Relaxed structures: P63/mmc Re(10-11) on F-43m GaP(110)

6 cells of Re(10-11) on 4 of GaP(110), with [1-10-1] along [1-1-2]; the film is strained by +2.7% and −2.4% in the plane and +0.3% along its normal. The learned potential PET-MAD placed the film on the substrate, for up to three pairs of terminations. DFT then relaxed up to 6 Å on each side of the interface, with the rest of the substrate held and the rest of the film rigid, and the same atoms of each slab alone.

The interface (Ga40P40Re72), relaxed in r2SCAN+rVV10:
152
Lattice="3.8427 5.4344 0 -11.5282 5.4344 0 0 0 43.2" pbc="T T F"
P -0.006 1.202 6.589
P -7.692 6.637 6.589
P -3.849 6.637 6.589
P -0.006 6.637 6.589
Ga -1.927 2.338 7.189
Ga -9.613 7.773 7.189
Ga -5.77 7.773 7.189
Ga -1.927 7.773 7.189
Ga 0 0.001 8.638
Ga -7.686 5.435 8.638
Ga -3.843 5.435 8.638
Ga -0.001 5.435 8.638
P -5.766 4.078 8.724
P -1.923 4.078 8.724
P 1.919 4.078 8.724
P -5.766 9.512 8.724
P -0.001 1.336 10.615
P -7.686 6.77 10.615
P -3.843 6.77 10.615
P -0.001 6.77 10.615
Ga -1.92 2.704 10.652
Ga -9.606 8.138 10.652
Ga -5.763 8.138 10.652
Ga -1.92 8.138 10.652
Ga 0 0 12.551
P -5.764 4.076 12.551
P -1.921 4.076 12.551
P 1.921 4.076 12.551
Ga -7.685 5.434 12.551
Ga -3.843 5.434 12.551
Ga 0 5.434 12.551
P -5.764 9.51 12.551
P 0 1.359 14.473
Ga -5.764 2.717 14.473
Ga -1.921 2.717 14.473
Ga 1.921 2.717 14.473
P -7.685 6.793 14.473
P -3.843 6.793 14.473
P 0 6.793 14.473
Ga -5.764 8.152 14.473
Ga 0 0 16.394
P -5.764 4.076 16.394
P -1.921 4.076 16.394
P 1.921 4.076 16.394
Ga -7.685 5.434 16.394
Ga -3.843 5.434 16.394
Ga 0 5.434 16.394
P -5.764 9.51 16.394
P 0 1.359 18.315
Ga -5.764 2.717 18.315
Ga -1.921 2.717 18.315
Ga 1.921 2.717 18.315
P -7.685 6.793 18.315
P -3.843 6.793 18.315
P 0 6.793 18.315
Ga -5.764 8.152 18.315
P 1.942 4.135 20.189
Ga -11.449 5.397 20.196
Ga -7.715 5.433 20.222
Ga -0.046 5.364 20.179
Ga -3.83 5.472 20.244
P -1.957 4.027 20.259
P -5.752 4.135 20.268
P -5.743 9.442 20.303
Ga -1.925 2.473 22.031
P 0.114 1.317 22.082
Ga 1.874 2.871 22.132
P -0.073 6.679 22.08
P -7.776 6.837 22.09
P -3.787 6.926 22.11
Ga -5.638 2.844 22.236
Ga -5.824 8.149 22.347
Ga -7.981 5.481 23.94
Ga -3.458 5.824 24.068
P -2.006 2.972 24.282
P 1.708 3.851 24.333
Ga -0.419 5.987 24.278
Ga -10.881 6.165 24.286
P -5.167 3.524 24.563
P -6.283 8.72 24.662
Re -6.886 4.389 25.922
Re -1.753 4.503 25.945
Re -8.117 9.781 25.893
Re -1.097 1.571 25.954
Re -7.468 7.057 26.013
Re -2.375 7.145 25.974
Re -3.556 2.464 26.095
Re 1.523 2.413 26.21
Re -9.397 5.138 26.206
Re 0.894 5.12 26.248
Re -4.332 5.133 26.284
Re -4.787 7.889 26.295
Re -0.279 3.322 27.92
Re 0.361 0.57 28.004
Re -5.417 3.311 28.008
Re -6.071 6.034 27.997
Re -0.911 6.067 28.019
Re -6.687 8.746 28.017
Re -2.187 1.382 28.283
Re -7.957 4.105 28.308
Re -2.838 4.079 28.251
Re 2.314 4.1 28.293
Re -8.599 6.811 28.32
Re -3.448 6.79 28.364
Re -4.043 2.254 30.117
Re 1.063 2.264 30.108
Re -9.81 4.985 30.125
Re -4.686 4.968 30.114
Re 0.441 4.964 30.104
Re -5.33 7.685 30.118
Re -1.452 3.022 30.418
Re -7.216 5.742 30.447
Re -2.094 5.731 30.43
Re 3.022 5.744 30.425
Re -7.86 8.467 30.425
Re -2.735 8.454 30.436
Re -3.284 3.935 32.187
Re 1.839 3.935 32.187
Re -9.048 6.652 32.187
Re -3.925 6.652 32.187
Re 1.199 6.652 32.187
Re -4.565 9.369 32.187
Re -0.066 1.964 32.532
Re -5.83 4.681 32.532
Re -0.707 4.681 32.532
Re -6.471 7.399 32.532
Re -1.347 7.399 32.532
Re -7.111 10.116 32.532
Re -1.913 2.85 34.351
Re -7.677 5.568 34.351
Re -2.553 5.568 34.351
Re 2.571 5.568 34.351
Re -8.317 8.285 34.351
Re -3.193 8.285 34.351
Re -4.46 3.612 34.657
Re 0.664 3.612 34.657
Re -10.224 6.33 34.657
Re -5.101 6.33 34.657
Re 0.023 6.33 34.657
Re -5.741 9.047 34.657
Re -0.497 1.761 36.374
Re -6.261 4.479 36.374
Re -1.137 4.479 36.374
Re -6.901 7.196 36.374
Re -1.778 7.196 36.374
Re -7.542 9.913 36.374
Re -3.067 2.627 36.642
Re -8.831 5.345 36.642
Re -3.708 5.345 36.642
Re 1.416 5.345 36.642
Re -9.472 8.062 36.642
Re -4.348 8.062 36.642

The strained slab of P63/mmc Re(10-11) alone (Re72), relaxed in r2SCAN+rVV10:
72
Lattice="3.8427 5.4344 0 -11.5282 5.4344 0 0 0 24" pbc="T T F"
Re -6.699 4.229 6.629
Re -1.575 4.23 6.629
Re -7.98 9.659 6.629
Re -1.21 1.571 6.703
Re -7.606 7.002 6.705
Re -2.489 7.003 6.703
Re -9.443 5.086 6.924
Re -4.318 5.085 6.923
Re 0.806 5.085 6.923
Re -3.577 2.493 6.958
Re 1.551 2.49 6.959
Re -4.858 7.928 6.957
Re 0.387 0.578 8.666
Re -5.427 3.266 8.722
Re -0.303 3.266 8.721
Re -6.018 6.011 8.669
Re -0.895 6.012 8.668
Re -6.708 8.701 8.723
Re -2.161 1.34 9.002
Re -7.922 4.064 8.961
Re -2.798 4.064 8.962
Re 2.326 4.064 8.961
Re -8.565 6.774 9.003
Re -3.442 6.774 9.001
Re -4.034 2.24 10.81
Re 1.089 2.24 10.81
Re -9.809 4.944 10.793
Re -4.685 4.943 10.793
Re 0.438 4.943 10.793
Re -5.315 7.674 10.81
Re -1.458 3 11.136
Re -7.215 5.713 11.13
Re -2.091 5.713 11.13
Re 3.032 5.713 11.13
Re -7.862 8.434 11.136
Re -2.738 8.434 11.136
Re -3.271 3.914 12.879
Re 1.853 3.914 12.879
Re -9.035 6.631 12.879
Re -3.911 6.631 12.879
Re 1.213 6.631 12.879
Re -4.551 9.348 12.879
Re -0.052 1.943 13.224
Re -5.817 4.66 13.224
Re -0.693 4.66 13.224
Re -6.457 7.378 13.224
Re -1.333 7.378 13.224
Re -7.098 10.095 13.224
Re -1.899 2.829 15.043
Re -7.663 5.546 15.043
Re -2.539 5.546 15.043
Re 2.584 5.546 15.043
Re -8.303 8.264 15.043
Re -3.18 8.264 15.043
Re -4.447 3.591 15.349
Re 0.677 3.591 15.349
Re -10.211 6.308 15.349
Re -5.087 6.308 15.349
Re 0.037 6.308 15.349
Re -5.727 9.025 15.349
Re -0.483 1.74 17.067
Re -6.247 4.457 17.067
Re -1.123 4.457 17.067
Re -6.888 7.175 17.067
Re -1.764 7.175 17.067
Re -7.528 9.892 17.067
Re -3.054 2.606 17.334
Re -8.818 5.323 17.334
Re -3.694 5.323 17.334
Re 1.43 5.323 17.334
Re -9.458 8.041 17.334
Re -4.335 8.041 17.334
